Relaxed structures: P4mm PbTiO3(100) on P63mc ZnS(10-10) [4H polytype]

3 cells of PbTiO3(100) on 1 of ZnS(10-10), with [010] along [1-210]; the film is strained by +0.2% and −2.5% in the plane and +1.5% along its normal. The learned potential PET-MAD placed the film on the substrate, for up to three pairs of terminations. DFT then relaxed up to 6 Å on each side of the interface, with the rest of the substrate held and the rest of the film rigid, and the same atoms of each slab alone.

The interface (45 O, 15 Pb, 24 S, 15 Ti and 24 Zn atoms), relaxed in r2SCAN+rVV10:
123
Lattice="3.7959 0 0 0 12.425 0 0 0 51.2" pbc="T T F"
S 3.791 0.62 6.536
Zn 3.795 2.664 7.216
Zn 1.893 12.233 7.596
S 1.896 9.954 7.667
S 1.896 3.836 7.761
Zn 1.893 6.008 8.341
Zn 3.795 9.543 8.81
S 3.792 7.029 8.918
S 1.897 0.694 9.913
Zn 1.897 2.979 10.046
S 3.795 3.869 11.056
Zn 0 6.196 11.128
S 3.795 10.081 11.089
Zn 3.795 12.41 11.065
S 1.898 6.989 12.17
Zn 1.898 9.319 12.17
S 0 0.776 13.265
Zn 0 3.107 13.265
S 1.898 3.886 14.361
Zn 1.898 6.209 14.361
S 1.898 10.098 14.361
Zn 1.898 12.422 14.361
S 0 6.989 15.457
Zn 0 9.319 15.457
S 1.898 0.776 16.553
Zn 1.898 3.107 16.553
S 0 3.886 17.649
Zn 0 6.209 17.649
S 0 10.098 17.649
Zn 0 12.422 17.649
S 1.898 6.989 18.744
Zn 1.898 9.319 18.744
S 0 0.776 19.84
Zn 0 3.107 19.84
Zn 1.796 6.168 20.884
S 1.916 10.13 20.922
Zn 1.903 0.038 21.003
S 1.9 3.858 20.959
S 3.689 6.988 21.891
Zn 0.022 9.312 21.968
S 1.991 0.795 23.241
Zn 1.978 3.111 23.177
Zn 3.56 6.078 24.012
S 0.127 10.217 24.132
S 0.085 3.81 24.303
Zn 0.095 0.156 24.421
S 1.646 7.066 24.891
Zn 2.042 9.329 25.116
O 0.316 0.279 26.392
O 2.257 10.616 26.736
O 2.263 2.77 26.798
Ti 0.425 3.243 26.869
Ti 0.372 11.024 27.022
O 0.468 4.954 27.13
Ti 0.568 7.041 27.2
O 0.436 8.846 27.175
O 2.458 6.921 27.543
Pb 2.311 1.135 28.628
O 0.394 2.623 28.767
O 0.399 11.117 28.842
Pb 2.354 9.146 28.912
Pb 2.399 5.138 29.09
O 0.544 6.772 29.146
O 2.34 2.558 30.807
O 0.446 0.626 30.92
Ti 0.449 2.874 30.91
O 0.463 4.643 30.948
O 0.456 8.945 30.898
O 2.341 10.947 30.911
Ti 0.446 11.29 30.911
O 2.382 6.778 31.02
Ti 0.472 7.168 30.983
Pb 2.354 1.055 32.891
O 0.459 2.639 32.889
Pb 2.354 5.197 32.891
O 0.459 6.781 32.889
Pb 2.354 9.338 32.891
O 0.459 10.923 32.889
O 0.459 0.582 34.868
O 2.357 2.597 34.866
Ti 0.458 2.97 34.867
O 0.459 4.723 34.868
O 2.357 6.739 34.866
Ti 0.458 7.112 34.867
O 0.459 8.865 34.868
O 2.357 10.88 34.866
Ti 0.458 11.253 34.867
Pb 2.354 1.055 36.845
O 0.459 2.639 36.844
Pb 2.354 5.197 36.845
O 0.459 6.781 36.844
Pb 2.354 9.338 36.845
O 0.459 10.923 36.844
O 0.459 0.582 38.822
O 2.357 2.597 38.82
Ti 0.458 2.97 38.822
O 0.459 4.723 38.822
O 2.357 6.739 38.82
Ti 0.458 7.112 38.822
O 0.459 8.865 38.822
O 2.357 10.88 38.82
Ti 0.458 11.253 38.822
Pb 2.359 1.052 40.763
O 0.458 2.637 40.778
Pb 2.359 5.194 40.763
O 0.458 6.779 40.778
Pb 2.359 9.335 40.763
O 0.458 10.921 40.778
O 0.456 0.605 42.803
O 2.356 2.571 42.764
Ti 0.459 2.974 42.799
O 0.456 4.747 42.803
O 2.356 6.713 42.764
Ti 0.459 7.115 42.799
O 0.456 8.888 42.803
O 2.356 10.854 42.764
Ti 0.459 11.257 42.799
Pb 2.36 1.208 44.673
O 0.457 2.619 44.664
Pb 2.36 5.349 44.673
O 0.457 6.761 44.664
Pb 2.36 9.491 44.673
O 0.457 10.903 44.664

The strained slab of P4mm PbTiO3(100) alone (45 O, 15 Pb and 15 Ti atoms), relaxed in r2SCAN+rVV10:
75
Lattice="3.7959 0 0 0 12.425 0 0 0 32" pbc="T T F"
O 2.354 2.647 7.111
O 2.355 6.788 7.111
O 2.355 10.931 7.11
O 0.456 0.578 7.307
Ti 0.456 2.949 7.348
O 0.457 4.718 7.309
Ti 0.456 7.09 7.348
O 0.457 8.858 7.307
Ti 0.455 11.235 7.348
Pb 2.353 0.952 9.045
Pb 2.353 5.093 9.042
Pb 2.353 9.235 9.038
O 0.456 2.687 9.173
O 0.457 6.828 9.173
O 0.457 10.972 9.172
O 0.457 0.589 11.152
O 2.354 2.619 11.15
Ti 0.455 2.966 11.181
O 0.457 4.731 11.152
O 2.354 6.761 11.151
Ti 0.455 7.109 11.18
O 0.456 8.874 11.153
O 2.354 10.903 11.15
Ti 0.456 11.249 11.18
Pb 2.352 1.051 13.118
O 0.457 2.636 13.117
Pb 2.352 5.193 13.118
O 0.457 6.777 13.117
Pb 2.352 9.335 13.118
O 0.457 10.919 13.117
O 0.457 0.578 15.095
O 2.355 2.594 15.093
Ti 0.456 2.966 15.094
O 0.457 4.72 15.095
O 2.355 6.735 15.093
Ti 0.456 7.108 15.094
O 0.457 8.861 15.095
O 2.355 10.877 15.093
Ti 0.456 11.25 15.094
Pb 2.352 1.051 17.073
O 0.457 2.636 17.072
Pb 2.352 5.193 17.073
O 0.457 6.777 17.072
Pb 2.352 9.335 17.073
O 0.457 10.919 17.072
O 2.355 2.594 19.048
Ti 0.456 2.966 19.049
O 2.355 6.735 19.048
Ti 0.456 7.108 19.049
O 2.355 10.877 19.048
Ti 0.456 11.25 19.049
O 0.457 0.578 19.05
O 0.457 4.72 19.05
O 0.457 8.861 19.05
Pb 2.357 1.048 20.991
O 0.456 2.634 21.005
Pb 2.357 5.19 20.991
O 0.456 6.775 21.005
Pb 2.357 9.332 20.991
O 0.456 10.917 21.005
O 0.454 0.602 23.03
O 2.354 2.567 22.991
Ti 0.458 2.97 23.027
O 0.454 4.743 23.03
O 2.354 6.709 22.991
Ti 0.458 7.112 23.027
O 0.454 8.885 23.03
O 2.354 10.851 22.991
Ti 0.458 11.254 23.027
Pb 2.358 1.204 24.9
O 0.455 2.616 24.892
Pb 2.358 5.346 24.9
O 0.455 6.758 24.892
Pb 2.358 9.488 24.9
O 0.455 10.899 24.892

The interface (45 O, 15 Pb, 24 S, 15 Ti and 24 Zn atoms), relaxed in r2SCAN+rVV10:
123
Lattice="3.7959 0 0 0 12.425 0 0 0 51.84" pbc="T T F"
S 3.791 0.62 6.522
Zn 3.795 2.664 7.202
Zn 1.893 12.233 7.582
S 1.896 3.836 7.748
S 1.896 9.954 7.653
Zn 1.893 6.008 8.327
Zn 3.795 9.543 8.796
S 3.792 7.029 8.905
S 1.897 0.694 9.899
Zn 1.897 2.979 10.032
S 3.795 3.869 11.042
Zn 0 6.196 11.114
S 3.795 10.081 11.076
Zn 3.795 12.41 11.051
S 1.898 6.989 12.156
Zn 1.898 9.319 12.156
S 0 0.776 13.252
Zn 0 3.107 13.252
S 1.898 3.886 14.348
Zn 1.898 6.209 14.348
S 1.898 10.098 14.348
Zn 1.898 12.422 14.348
S 0 6.989 15.443
Zn 0 9.319 15.443
S 1.898 0.776 16.539
Zn 1.898 3.107 16.539
S 0 3.886 17.635
Zn 0 6.209 17.635
S 0 10.098 17.635
Zn 0 12.422 17.635
S 1.898 6.989 18.731
Zn 1.898 9.319 18.731
S 0 0.776 19.826
Zn 0 3.107 19.826
S 1.898 3.852 20.925
Zn 1.898 6.171 20.887
Zn 1.898 12.402 20.884
S 1.898 10.08 20.972
S 0 6.944 21.927
Zn 0 9.237 22.073
S 1.899 0.799 23.12
Zn 1.898 3.229 23.182
Zn 0.001 12.188 23.747
Zn 0 6.073 24.089
S 0.001 3.779 24.318
S 0.001 10.039 24.331
S 1.898 6.946 25.051
Zn 1.899 9.16 25.481
Pb 0.002 2.773 27.415
O 1.899 9.63 27.358
O 1.899 1.31 27.499
Pb 0.002 6.681 27.532
Pb 0.001 11.205 27.608
O 1.899 5.165 27.652
O 1.899 7.448 29.338
O 0.001 9.604 29.329
O 1.899 11.56 29.317
Ti 1.899 0.963 29.374
O 0.001 1.222 29.437
Ti 1.899 9.206 29.37
O 1.899 3.15 29.546
Ti 1.899 4.924 29.482
O 0.001 5.346 29.554
O 1.899 1.156 31.436
Pb 0.001 2.78 31.448
Pb 0.001 6.94 31.424
O 1.899 9.496 31.356
Pb 0.001 11.121 31.419
O 1.899 5.391 31.462
Ti 1.898 0.881 33.379
O 0.001 1.254 33.378
O 1.899 3.269 33.38
Ti 1.898 5.023 33.379
O 0.001 5.396 33.378
O 1.899 7.411 33.38
Ti 1.898 9.164 33.379
O 0.001 9.537 33.378
O 1.899 11.553 33.38
O 1.899 1.212 35.357
Pb 3.795 2.796 35.358
O 1.899 5.353 35.357
Pb 3.795 6.938 35.358
O 1.899 9.495 35.357
Pb 3.795 11.079 35.358
Ti 1.898 0.881 37.334
O 0.001 1.254 37.333
O 1.899 3.269 37.335
Ti 1.898 5.023 37.334
O 0.001 5.396 37.333
O 1.899 7.411 37.335
Ti 1.898 9.164 37.334
O 0.001 9.537 37.333
O 1.899 11.553 37.335
O 1.899 1.212 39.312
Pb 3.795 2.796 39.313
O 1.899 5.353 39.312
Pb 3.795 6.938 39.313
O 1.899 9.495 39.312
Pb 3.795 11.079 39.313
Ti 1.895 0.882 41.249
Ti 1.895 5.024 41.249
Ti 1.895 9.165 41.249
O 0.002 1.233 41.273
O 1.899 3.26 41.272
O 0.002 5.375 41.273
O 1.899 7.402 41.272
O 0.002 9.516 41.273
O 1.899 11.543 41.272
O 1.899 1.162 43.252
O 1.899 5.303 43.252
O 1.899 9.445 43.252
Pb 3.793 2.885 43.382
Pb 3.793 7.027 43.382
Pb 3.793 11.169 43.382
Ti 1.896 0.888 45.079
O 1.9 3.259 45.125
Ti 1.896 5.03 45.079
O 1.9 7.401 45.125
Ti 1.896 9.171 45.079
O 1.9 11.543 45.125
O 0.002 1.183 45.328
O 0.002 5.325 45.328
O 0.002 9.467 45.328

The strained slab of P4mm PbTiO3(100) alone (45 O, 15 Pb and 15 Ti atoms), relaxed in r2SCAN+rVV10:
75
Lattice="3.7959 0 0 0 12.425 0 0 0 32" pbc="T T F"
O 1.899 1.21 7.108
Pb 0.001 2.632 7.104
O 1.9 5.351 7.108
Pb 0.003 6.774 7.105
O 1.899 9.493 7.108
Pb 0.003 10.915 7.105
Ti 1.899 0.867 8.973
O 0.001 1.264 9.011
O 1.899 3.228 8.965
Ti 1.9 5.009 8.973
O 0.001 5.405 9.011
O 1.899 7.37 8.967
Ti 1.9 9.151 8.973
O 0.001 9.547 9.011
O 1.899 11.511 8.967
O 1.899 1.199 10.994
Pb 0.002 2.792 11.012
O 1.899 5.34 10.994
Pb 0.002 6.933 11.012
O 1.899 9.482 10.994
Pb 0.002 11.075 11.012
Ti 1.899 0.872 12.952
O 0.002 1.245 12.95
O 1.9 3.261 12.953
Ti 1.899 5.014 12.952
O 0.002 5.387 12.95
O 1.9 7.402 12.953
Ti 1.899 9.156 12.952
O 0.002 9.529 12.95
O 1.9 11.544 12.953
O 1.9 1.203 14.929
Pb 3.795 2.788 14.93
O 1.9 5.345 14.929
Pb 3.795 6.929 14.93
O 1.9 9.486 14.929
Pb 3.795 11.071 14.93
Ti 1.899 0.872 16.906
O 0.002 1.245 16.905
O 1.9 3.261 16.907
Ti 1.899 5.014 16.906
O 0.002 5.387 16.905
O 1.9 7.402 16.907
Ti 1.899 9.156 16.906
O 0.002 9.529 16.905
O 1.9 11.544 16.907
O 1.9 1.203 18.884
Pb 3.795 2.788 18.885
O 1.9 5.345 18.884
Pb 3.795 6.929 18.885
O 1.9 9.486 18.884
Pb 3.795 11.071 18.885
Ti 1.895 0.873 20.821
O 0.003 1.224 20.845
O 1.899 3.251 20.844
Ti 1.895 5.015 20.821
O 0.003 5.366 20.845
O 1.899 7.393 20.844
Ti 1.895 9.157 20.821
O 0.003 9.508 20.845
O 1.899 11.535 20.844
O 1.9 1.153 22.824
O 1.9 5.295 22.824
O 1.9 9.437 22.824
Pb 3.794 2.877 22.954
Pb 3.794 7.018 22.954
Pb 3.794 11.16 22.954
Ti 1.897 0.879 24.651
O 1.9 3.251 24.697
Ti 1.897 5.021 24.651
O 1.9 7.393 24.697
Ti 1.897 9.163 24.651
O 1.9 11.534 24.697
O 0.003 1.175 24.9
O 0.003 5.316 24.9
O 0.003 9.458 24.9
